Relaxed structures from a DFT study of interstitial H near the interface of Al2O3 on Al0.25Ga0.75N(0001)

They can include metastable forms and reference structures, such as a clean host or a free molecule. Learned potentials proposed many of the starting structures, and made any amorphous part.

A periodic cell (Al142Ga112H9N150O158, charge +1), relaxed in HSE06:
571
Lattice="11.037 11.47 0 -11.92 11.47 0 -0.3357 -0.4538 23.5157" pbc="T T T"
N -8.436 12.359 0.017
N 3.044 12.353 0.016
N 5.13 14.65 0.045
N -6.349 14.651 0.041
N 2.525 4.002 0.129
N -0.532 4.788 0.148
N -3.641 5.493 0.08
N 0.797 10.089 0.07
N 2.083 15.468 0.123
N -0.975 16.265 0.116
N -4.084 16.965 0.068
N 0.354 21.563 0.067
N 0.351 1.683 0.212
N 4.703 6.292 0.207
N -4.567 8.596 0.192
N 6.915 8.595 0.189
N -0.09 13.152 0.204
N -3.201 13.867 0.15
N 8.278 13.868 0.165
N 4.265 17.761 0.208
N 1.729 7.082 0.297
N -7.54 9.331 0.255
N 3.945 9.33 0.266
N -2.371 10.923 0.331
N 9.109 10.923 0.333
N -5.392 11.635 0.322
N 6.089 11.634 0.326
N 1.288 18.552 0.283
N -1.885 19.315 0.327
N -1.45 7.847 0.35
Al -6.753 12.93 0.73
Al 4.726 12.928 0.731
Ga -9.743 13.65 0.732
Ga 1.736 13.649 0.727
Ga -4.575 15.188 0.686
Ga 6.9 15.187 0.698
Ga -1.009 2.998 0.773
Ga 1.221 5.256 0.825
Ga -1.916 6 0.828
Ga -4.947 6.767 0.786
Ga -8.92 10.626 0.762
Ga 2.562 10.625 0.768
Ga -0.529 11.341 0.812
Ga -1.45 14.476 0.752
Ga -7.603 15.936 0.773
Ga 3.872 15.936 0.771
Ga 0.774 16.725 0.807
Ga -2.354 17.471 0.808
Ga -5.387 18.235 0.782
Al 3.038 19.045 0.85
Ga -0.969 22.809 0.815
Al 3.482 7.575 0.858
Ga 0.348 8.353 0.865
Ga -2.825 9.099 0.911
Ga 8.662 9.093 0.902
Al -5.823 9.838 0.865
Al 5.662 9.837 0.871
Al -3.644 12.191 0.883
Al 7.835 12.187 0.89
Ga -0.092 19.823 0.855
N -0.971 2.968 2.721
N 4.308 4.492 2.731
N -4.964 6.8 2.74
N 6.514 6.799 2.738
N 3.392 7.561 2.743
N -8.936 10.67 2.723
N 2.545 10.669 2.726
N -6.757 12.866 2.674
N 4.722 12.864 2.676
N -9.774 13.641 2.706
N 1.706 13.64 2.702
N -1.412 14.441 2.705
N -4.53 15.197 2.686
N 6.948 15.196 2.695
N 3.867 15.961 2.729
N 2.949 19.031 2.736
N 1.233 5.303 2.773
N -1.875 6.013 2.777
N 0.386 8.308 2.804
N -2.764 9.093 2.825
N 8.717 9.09 2.818
N -5.828 9.892 2.75
N 5.653 9.891 2.755
N -0.537 11.371 2.753
N 10.941 11.371 2.756
N -3.686 12.155 2.761
N 7.792 12.152 2.767
N 0.791 16.773 2.759
N -2.316 17.484 2.763
N -0.056 19.778 2.795
Ga -7.619 9.367 3.347
Al -5.425 11.655 3.337
Al 6.053 11.654 3.342
Al -8.484 12.401 3.338
Al 2.994 12.402 3.339
Ga -6.287 14.665 3.32
Ga 5.188 14.664 3.323
Ga 2.1 15.447 3.345
Ga 0.359 1.696 3.361
Ga 2.544 3.975 3.352
Ga -0.536 4.746 3.39
Ga -3.657 5.503 3.363
Ga 4.747 6.284 3.357
Al 1.676 7.046 3.383
Ga -1.418 7.809 3.388
Ga -4.536 8.58 3.408
Ga 6.947 8.578 3.408
Ga 3.861 9.367 3.353
Ga 0.802 10.118 3.402
Ga -2.323 10.893 3.394
Ga 9.156 10.888 3.396
Ga -0.083 13.17 3.353
Ga -3.192 13.948 3.351
Ga 8.284 13.944 3.36
Ga -0.978 16.218 3.379
Ga -4.095 16.973 3.356
Ga 4.303 17.754 3.353
Al 1.233 18.515 3.375
Ga -1.859 19.276 3.383
Ga 0.36 21.585 3.399
N -5.402 11.649 5.238
N 6.074 11.648 5.244
N 0.308 1.72 5.319
N -2.702 2.475 5.319
N 2.54 3.975 5.304
N -0.556 4.706 5.349
N -3.673 5.544 5.316
N -6.689 6.314 5.311
N 4.79 6.314 5.315
N 1.661 7.035 5.282
N -1.447 7.839 5.338
N -7.644 9.386 5.298
N 3.835 9.386 5.304
N -10.659 10.126 5.344
N 0.822 10.128 5.347
N -2.309 10.842 5.346
N 9.168 10.838 5.349
N -8.52 12.367 5.256
N 2.96 12.368 5.257
N -0.132 13.194 5.312
N -3.14 13.948 5.311
N -6.279 14.685 5.279
N 5.198 14.684 5.281
N 2.099 15.447 5.298
N -0.997 16.178 5.34
N -4.113 17.015 5.311
N 1.219 18.505 5.274
N -1.89 19.308 5.335
N -4.495 8.563 5.358
N 6.984 8.562 5.359
Ga 2.093 2.191 5.945
Al -0.98 2.956 5.947
Ga -4.069 3.733 5.917
Ga 4.317 4.506 5.891
Ga -1.88 6.027 5.92
Al -4.954 6.807 5.909
Al 6.527 6.806 5.91
Ga -8.055 7.582 5.913
Ga 3.425 7.582 5.918
Ga 0.345 8.328 5.937
Al -2.749 9.088 5.927
Al 8.73 9.085 5.932
Ga -5.852 9.87 5.908
Ga 5.628 9.868 5.914
Al -8.932 10.63 5.92
Al 2.548 10.633 5.924
Ga 7.839 12.148 5.925
Ga -3.638 12.154 5.918
Ga -6.747 12.899 5.894
Ga 4.73 12.9 5.901
Ga 1.652 13.664 5.943
Al -1.419 14.43 5.943
Ga -4.507 15.205 5.914
Ga 3.874 15.977 5.89
Ga 0.777 16.724 5.947
Ga -2.319 17.496 5.92
Ga -0.099 19.796 5.935
Ga -0.095 -0.083 5.962
Ga 1.219 5.253 5.951
Ga -0.533 11.392 5.958
N 4.268 4.495 7.834
N -4.949 6.81 7.797
N 6.531 6.808 7.8
N -2.727 9.104 7.824
N 8.749 9.099 7.83
N -8.914 10.604 7.821
N 2.567 10.611 7.826
N -6.758 12.916 7.847
N 3.829 15.967 7.833
N -0.061 -0.052 7.922
N 2.057 2.226 7.927
N -0.984 2.903 7.861
N -4.043 3.702 7.871
N 1.248 5.225 7.931
N -1.864 6.015 7.862
N -8.048 7.622 7.867
N 3.429 7.622 7.875
N 0.35 8.317 7.889
N -5.896 9.878 7.856
N 5.583 9.875 7.863
N -0.497 11.424 7.917
N -3.635 12.18 7.878
N 7.84 12.174 7.884
N 4.719 12.919 7.854
N 1.618 13.701 7.922
N -1.42 14.378 7.856
N -4.482 15.173 7.868
N 0.809 16.697 7.925
N -2.304 17.484 7.863
N -0.096 19.786 7.885
Ga -6.723 6.3 8.411
Ga 4.758 6.299 8.412
Ga -4.52 8.622 8.429
Ga 6.958 8.618 8.44
Ga -6.29 14.705 8.43
Ga 5.185 14.708 8.44
Al 0.326 1.688 8.537
Al -2.736 2.447 8.456
Al 2.571 3.97 8.475
Ga -0.578 4.718 8.495
Ga -3.642 5.526 8.459
Ga 1.676 7.05 8.508
Ga -1.423 7.798 8.494
Al -7.622 9.377 8.462
Al 3.855 9.38 8.466
Ga -10.671 10.094 8.531
Ga 0.81 10.099 8.528
Ga -2.283 10.894 8.486
Ga 9.191 10.886 8.5
Ga -5.416 11.661 8.491
Ga 6.057 11.661 8.498
Ga -8.52 12.386 8.495
Ga 2.956 12.396 8.507
Al -0.109 13.165 8.536
Al -3.169 13.923 8.454
Al 2.131 15.443 8.476
Ga -1.013 16.192 8.501
Ga -4.08 16.995 8.465
Ga 1.236 18.524 8.503
Ga -1.864 19.265 8.502
N -2.712 2.466 10.341
N -6.709 6.281 10.334
N 4.767 6.276 10.335
N -3.138 13.945 10.339
N 2.649 3.978 10.394
N -3.671 5.544 10.41
N -1.417 7.769 10.445
N -4.538 8.705 10.366
N 6.934 8.697 10.378
N -7.622 9.412 10.36
N 3.851 9.414 10.365
N -2.257 10.894 10.433
N -6.311 14.738 10.368
N 5.169 14.745 10.38
N 2.214 15.455 10.39
N -4.11 17.01 10.416
N 0.303 1.683 10.495
N -0.616 4.698 10.469
N 1.688 7.017 10.494
N -10.628 10.044 10.499
N 0.853 10.05 10.497
N 9.211 10.885 10.45
N -5.449 11.673 10.453
N 6.017 11.673 10.46
N -8.539 12.352 10.466
N 2.932 12.367 10.479
N -0.13 13.16 10.491
N -1.043 16.174 10.475
N 1.252 18.5 10.479
N -1.86 19.233 10.451
Ga -4.068 3.723 10.916
Ga 1.22 5.185 10.887
Ga -4.976 6.875 10.946
Ga -4.51 15.188 10.909
Ga 0.794 16.672 10.889
Ga 2.099 2.211 11.024
Al -1.036 2.929 11.028
Al 4.388 4.555 10.972
Ga 6.502 6.867 10.96
Ga -7.985 7.598 10.964
Ga 3.495 7.598 10.96
Ga -2.729 9.122 10.974
Ga 8.745 9.107 10.999
Al -5.885 9.911 10.983
Al 5.59 9.909 10.988
Ga -3.632 12.163 11.047
Ga -6.782 12.976 11.006
Ga 4.69 12.986 11.021
Al -1.457 14.409 11.037
Al 3.944 16.034 10.986
Ga -1.946 6.022 11.146
Ga 0.34 8.265 11.129
Al -8.923 10.595 11.101
Al 2.556 10.608 11.105
Ga 7.833 12.155 11.061
Ga 1.651 13.706 11.06
Ga -0.103 19.725 11.14
Ga -11.982 11.281 11.18
Ga -0.496 11.299 11.163
Ga -2.382 17.484 11.168
H -3.594 12.183 12.588
H 7.843 12.181 12.601
O 1.076 4.934 12.728
O 6.585 7.338 12.734
O -4.885 7.373 12.711
O -6.159 9.915 12.725
O 5.325 9.915 12.732
O -4.571 14.838 12.745
O -7.175 16.215 12.742
O 0.723 16.458 12.722
O -7.608 7.482 12.772
O 3.881 7.486 12.766
O -2.405 9.005 12.807
O -7.143 13.468 12.831
O 4.337 13.499 12.848
O 6.931 14.894 12.763
O 4.294 16.229 12.757
O -2.861 20.423 12.823
O -1.076 2.957 12.862
O -8.892 10.78 12.898
O 2.593 10.803 12.902
O -1.498 14.448 12.866
O 1.923 2.365 12.97
O -2.489 6.16 12.989
O 0.237 7.897 13.037
O -0.236 10.755 12.98
O 1.465 13.899 12.994
O -2.919 17.583 13.004
O -0.208 19.34 13.044
O -0.689 22.19 12.99
Al -3.337 7.709 13.529
Al 0.556 3.415 13.58
Al -6.208 14.841 13.616
Al 5.282 14.869 13.63
Al -3.771 19.11 13.557
Al 0.834 6.371 13.737
Al -6.171 8.303 13.682
Al 5.317 8.309 13.694
Al -3.146 14.327 13.74
Al 0.09 15.025 13.664
Al -2.714 2.891 13.802
Al 4.021 6.037 13.759
Al -7.322 10.739 13.841
Al 4.164 10.754 13.84
Al 3.552 17.513 13.792
Al 0.4 17.841 13.783
Al -0.897 9.244 13.912
Al -1.352 20.649 13.942
Al -8.541 13.575 13.964
Al 2.923 13.636 13.977
Al -10.336 11.124 14.179
Al 1.153 11.189 14.17
O 2.417 6.14 14.594
O -3.218 12.759 14.615
O 8.283 12.769 14.629
O -0.804 16.842 14.602
O -0.378 5.584 14.692
Al -2.159 5.785 14.741
O -4.527 8.581 14.748
O 1.976 17.634 14.653
O 6.952 8.56 14.757
O -6.362 11.869 14.82
O 5.13 11.882 14.815
O -7.752 14.953 14.835
Al -2.583 17.182 14.79
O -6.354 6.77 14.897
O 5.07 6.774 14.935
O -7.239 9.303 14.869
O 4.232 9.315 14.871
O 3.776 14.974 14.865
O -1.974 7.654 14.992
O -8.794 12.115 14.982
O 2.691 12.158 14.983
O -2.885 15.43 15.045
O -2.338 19.076 14.99
O 0.459 0.786 15.067
O -2.325 4.016 15.099
O 0.756 9.693 15.122
O -1.982 10.211 15.125
O 9.476 10.189 15.109
O 0.013 12.295 15.053
O -5.218 14.386 15.086
O 6.36 14.412 15.072
O 0.3 21.101 15.121
O 0.722 3.337 15.332
Al -1.738 11.939 15.251
Al 9.74 11.904 15.256
Al -4.865 12.567 15.435
Al 6.637 12.553 15.433
O 0.411 14.835 15.401
O -4.405 17.322 15.52
O -3.915 5.87 15.594
Al 8.01 9.534 15.836
Al -3.483 9.575 15.811
Al 6.507 7.234 16.009
Al -4.984 7.253 15.999
Al -3.956 4.161 16.229
Al -0.277 4.622 16.223
Al -4.395 15.61 16.183
Al 2.51 6.318 16.339
Al -0.563 16.215 16.329
O -4.2 11.036 16.396
O 7.287 11.012 16.404
Al -7.39 12.205 16.361
Al 4.094 12.23 16.354
Al 1.913 17.81 16.425
Al 0.54 1.907 16.56
Al -7.46 9.025 16.559
Al 4.021 9.027 16.56
Al 0.119 13.412 16.558
Al -7.511 15.282 16.576
Al 3.926 15.325 16.61
O -8.97 8.093 16.73
O 2.478 8.063 16.698
O -1.169 1.266 16.783
Al 1.014 9.181 16.763
O -1.596 12.759 16.775
O -2.18 17.159 16.815
Al 0.537 20.566 16.773
O -1.644 5.772 16.923
O 0.897 5.866 16.89
Al -1.926 7.519 16.88
O 0.3 17.608 16.881
Al -2.287 18.938 16.919
O -3.529 8.242 17.001
O -5.763 12.81 17.038
O 5.735 12.817 17.024
O -3.947 19.638 16.98
O -8.103 13.713 17.129
O 3.388 13.728 17.148
H 0.37 6.578 17.247
O -6.183 7.933 17.219
O 5.291 7.936 17.22
O -5.959 15.87 17.238
O 3.336 5.09 17.252
O -0.582 8.623 17.313
O -7.521 10.652 17.304
O 3.952 10.661 17.292
O 5.508 15.875 17.253
O 2.836 16.579 17.29
O -1.128 20.247 17.303
O -0.22 3.394 17.54
O -0.638 14.883 17.556
O -2.942 3.739 17.677
O -3.412 15.166 17.669
Al -4.751 11.761 17.931
Al 6.733 11.757 17.927
Al -1.86 2.381 17.959
O -10.412 12.796 17.993
O 1.072 12.787 17.991
Al -2.294 13.848 17.958
O -9.924 9.801 18.357
O 1.579 9.808 18.356
Al -2.385 5.272 18.611
O -3.418 12.566 18.646
Al -2.84 16.708 18.564
O 8.048 12.585 18.652
Al -8.661 13.706 18.808
Al 2.833 13.704 18.828
Al -6.423 7.583 18.948
Al 5.065 7.586 18.949
O -2.202 18.572 18.86
O -1.769 7.179 18.968
Al -1.212 9.145 19.005
Al -1.641 20.691 18.978
O -5.574 10.706 19.085
O 5.902 10.71 19.082
O -0.634 10.879 19.143
Al -10.398 11.383 19.101
Al 1.071 11.385 19.101
Al -6.034 16.014 19.058
Al 5.447 16.02 19.084
O 2.095 3.604 19.188
Al 2.924 5.218 19.246
O 3.733 8.732 19.242
O -2.794 10.004 19.215
O 8.68 10.027 19.216
Al -7.395 10.57 19.221
Al 4.084 10.572 19.218
O 1.666 15.057 19.217
O -1.078 22.403 19.187
Al 0.272 3.382 19.335
O 4.637 5.923 19.295
O 1.652 6.573 19.322
O -7.746 8.733 19.262
Al -0.163 14.83 19.341
Al 2.48 16.689 19.252
O 4.202 17.389 19.307
O 1.239 18.032 19.363
O -0.923 2.076 19.489
O -0.814 4.878 19.499
Al 1.947 8.375 19.539
O -8.53 11.996 19.468
O 2.953 11.992 19.474
O -1.342 13.507 19.477
O -7.151 14.671 19.526
O 4.346 14.662 19.541
O -1.279 16.304 19.502
Al 1.493 19.836 19.528
O -3.943 5.123 19.593
Al -2.066 11.836 19.555
Al 9.403 11.869 19.575
O -4.396 16.585 19.578
Al -4.373 9.599 19.724
Al 7.106 9.61 19.73
Al -0.633 18.04 19.693
Al -0.202 6.594 19.801
O -4.997 8.012 19.809
O 6.487 8.021 19.808
O 0.138 8.438 19.997
O -0.333 19.896 19.953
O -10.342 11.123 21.019
O 1.133 11.117 21.013
O 0.544 3.543 21.221
O 3.026 5.05 21.168
O -7.505 10.531 21.189
O 3.977 10.523 21.188
O -5.215 13.478 21.217
O 6.271 13.482 21.231
O 0.1 14.996 21.221
O 2.598 16.504 21.178
O -9.442 8.589 21.345
O -2.635 11.989 21.281
O 8.841 11.999 21.297
O 2.058 8.581 21.355
O -8.529 13.678 21.425
O 2.956 13.668 21.429
Al -6.704 14.325 21.424
Al 4.776 14.323 21.434
O -6.143 16.151 21.417
O 5.344 16.152 21.421
O -2.543 3.768 21.49
Al -3.896 5.043 21.541
O -0.681 6.278 21.519
O -4.254 9.672 21.495
O 7.228 9.676 21.499
Al 2.733 11.841 21.55
O -2.994 15.232 21.475
Al -4.34 16.511 21.518
O -1.117 17.755 21.456
O -3.48 6.841 21.623
O -6.67 7.559 21.601
O 4.815 7.558 21.596
O -1.47 9.189 21.63
Al 0.475 9.515 21.644
Al -8.748 11.846 21.552
O -3.913 18.312 21.607
O -1.906 20.667 21.624
Al 0.025 20.989 21.634
Al -1.336 15.933 21.714
Al 2.233 3.561 21.765
Al -0.89 4.449 21.766
Al -4.871 7.993 21.762
Al 6.618 7.992 21.761
Al -3.597 13.503 21.768
Al 7.883 13.508 21.788
Al 1.791 15.022 21.756
Al 4.456 5.813 21.857
Al -7.821 8.924 21.906
Al 3.672 8.923 21.921
Al 4.016 17.283 21.858
Al -1.88 7.463 22.046
Al -2.744 10.392 22.028
Al 8.739 10.394 22.031
Al -2.302 18.927 22.016
H 0.006 1.207 22.708
H -0.432 12.677 22.701
H 1.366 6.65 22.794
H -5.699 11.16 22.814
H 5.785 11.158 22.818
H 0.92 18.122 22.78
